Relaxed surfaces of SnLiPd2 (Fm-3m)

Miller indices refer to the conventional cell with roughly a = 6.3 Å. A slab's termination, or an adsorbate's site, needn't be the most stable one. Unless it was free, the lattice is the bulk crystal's, which may come from another functional.

A (110) slab (7 Li, 14 Pd and 7 Sn atoms), relaxed in r2SCAN:
28
Lattice="4.4501 0 0 0 6.2934 0 0 0 27.6302" pbc="T T F"
Sn 0 0 7.04
Li 0 3.147 6.967
Pd 2.225 1.433 7.365
Pd 2.225 4.86 7.365
Pd 0 1.564 9.342
Pd 0 4.729 9.342
Sn 2.225 3.147 9.369
Li 2.225 0 9.471
Sn 0 0 11.589
Pd 2.225 1.584 11.587
Li 0 3.147 11.582
Pd 2.225 4.709 11.587
Li 2.225 0 13.815
Pd 0 1.581 13.815
Sn 2.225 3.147 13.815
Pd 0 4.713 13.815
Sn 0 0 16.041
Pd 2.225 1.584 16.043
Li 0 3.147 16.048
Pd 2.225 4.709 16.043
Li 2.225 0 18.159
Pd 0 1.564 18.288
Sn 2.225 3.147 18.262
Pd 0 4.729 18.288
Pd 2.225 1.433 20.265
Pd 2.225 4.86 20.265
Sn 0 0 20.59
Li 0 3.147 20.664

A (111) slab (8 Li, 16 Pd and 8 Sn atoms), relaxed in r2SCAN:
32
Lattice="4.4501 0 0 0 7.7078 0 0 0 28.8139" pbc="T T F"
Li 0 2.557 7.232
Pd 2.225 1.298 8.381
Pd 0 5.119 8.395
Sn 2.225 3.862 8.924
Sn 0 7.693 8.9
Pd 2.225 6.432 9.821
Pd 0 2.561 9.868
Li 2.225 1.287 10.877
Li 0 5.132 10.879
Pd 0 0.004 11.64
Pd 2.225 3.847 11.666
Sn 2.225 6.422 12.545
Sn 0 2.572 12.585
Pd 2.225 1.278 13.515
Pd 0 5.149 13.536
Li 0 0.004 14.401
Li 2.225 3.85 14.413
Pd 0 2.576 15.299
Pd 2.225 6.413 15.278
Sn 2.225 1.281 16.229
Sn 0 5.14 16.269
Pd 0 0.007 17.148
Pd 2.225 3.85 17.174
Li 0 2.567 17.937
Li 2.225 6.43 17.935
Pd 2.225 1.293 18.946
Pd 0 5.129 18.993
Sn 2.225 3.869 19.913
Sn 0 7.7 19.889
Pd 0 2.556 20.432
Pd 2.225 6.443 20.419
Li 2.225 1.297 21.581

A (331) slab (16 Li, 32 Pd and 16 Sn atoms), relaxed in r2SCAN:
64
Lattice="4.4501 0 0 0 19.3974 0 0 0 25.8304" pbc="T T F"
Li 0 3.038 7.173
Pd 2.225 1.377 7.814
Sn 2.225 9.627 7.829
Pd 0 11.04 7.796
Sn 0 19.33 7.792
Li 2.225 6.589 8.392
Pd 0 8.262 8.43
Li 0 16.285 8.41
Pd 2.225 17.992 8.428
Sn 2.225 3.645 9.169
Pd 0 5.106 9.165
Sn 0 13.291 9.162
Pd 2.225 14.753 9.196
Pd 0 2.068 9.615
Pd 2.225 11.775 9.586
Li 2.225 0.522 10.143
Li 0 10.22 10.128
Pd 2.225 8.661 10.414
Pd 0 18.369 10.389
Sn 0 7.168 10.814
Sn 2.225 16.843 10.787
Pd 2.225 5.598 11.124
Pd 0 15.258 11.106
Li 0 4.054 11.54
Li 2.225 13.74 11.546
Pd 2.225 2.604 11.731
Pd 0 12.299 11.748
Sn 2.225 10.759 12.146
Sn 0 1.056 12.167
Pd 0 9.222 12.572
Pd 2.225 18.902 12.555
Li 2.225 7.67 12.935
Li 0 17.342 12.896
Pd 0 6.11 13.275
Pd 2.225 15.791 13.259
Sn 2.225 4.559 13.663
Sn 0 14.254 13.685
Pd 0 3.011 14.099
Pd 2.225 12.714 14.083
Li 2.225 1.561 14.291
Li 0 11.273 14.284
Pd 0 0.017 14.706
Pd 2.225 9.754 14.724
Sn 0 8.169 15.043
Sn 2.225 17.844 15.016
Pd 2.225 6.643 15.441
Pd 0 16.351 15.417
Li 0 5.093 15.688
Li 2.225 14.792 15.702
Pd 2.225 3.547 16.215
Pd 0 13.237 16.245
Pd 0 10.26 16.635
Pd 2.225 0.509 16.665
Sn 0 1.97 16.661
Sn 2.225 11.722 16.668
Pd 0 7.02 17.403
Li 2.225 8.727 17.42
Pd 2.225 16.751 17.4
Li 0 18.424 17.438
Pd 0 4.238 18.016
Sn 2.225 5.683 18.038
Pd 2.225 13.972 18.034
Sn 0 15.386 18.001
Li 2.225 2.577 18.657

A (221) slab (10 Li, 20 Pd and 10 Sn atoms), relaxed in r2SCAN:
40
Lattice="4.4501 0 0 0 13.3502 0 0 0 24.7689" pbc="T T F"
Pd 2.225 1.27 7.562
Li 2.225 6.678 7.652
Sn 0 13.225 7.656
Li 0 10.311 8.41
Pd 2.225 11.927 8.432
Pd 0 5.059 8.507
Sn 2.225 3.637 8.695
Pd 0 2.149 9.267
Pd 2.225 9.009 9.359
Sn 0 7.522 9.47
Li 2.225 0.696 10.006
Pd 2.225 5.991 10.175
Pd 0 12.56 10.326
Li 0 4.396 10.886
Sn 2.225 11.166 10.962
Pd 0 9.647 11.237
Pd 2.225 2.956 11.344
Li 2.225 8.173 11.822
Sn 0 1.423 11.914
Pd 0 6.735 12.113
Pd 2.225 13.291 12.656
Sn 2.225 5.252 12.855
Li 0 11.852 12.947
Pd 0 3.719 13.425
Pd 2.225 10.378 13.531
Sn 0 8.859 13.807
Li 2.225 2.279 13.883
Pd 2.225 7.466 14.442
Pd 0 0.684 14.594
Li 0 5.979 14.763
Sn 2.225 12.503 15.299
Pd 0 11.016 15.41
Pd 2.225 4.526 15.502
Sn 0 3.038 16.074
Pd 2.225 1.616 16.262
Pd 0 8.098 16.337
Li 2.225 9.714 16.359
Sn 2.225 6.801 17.113
Li 0 13.347 17.117
Pd 0 5.405 17.206
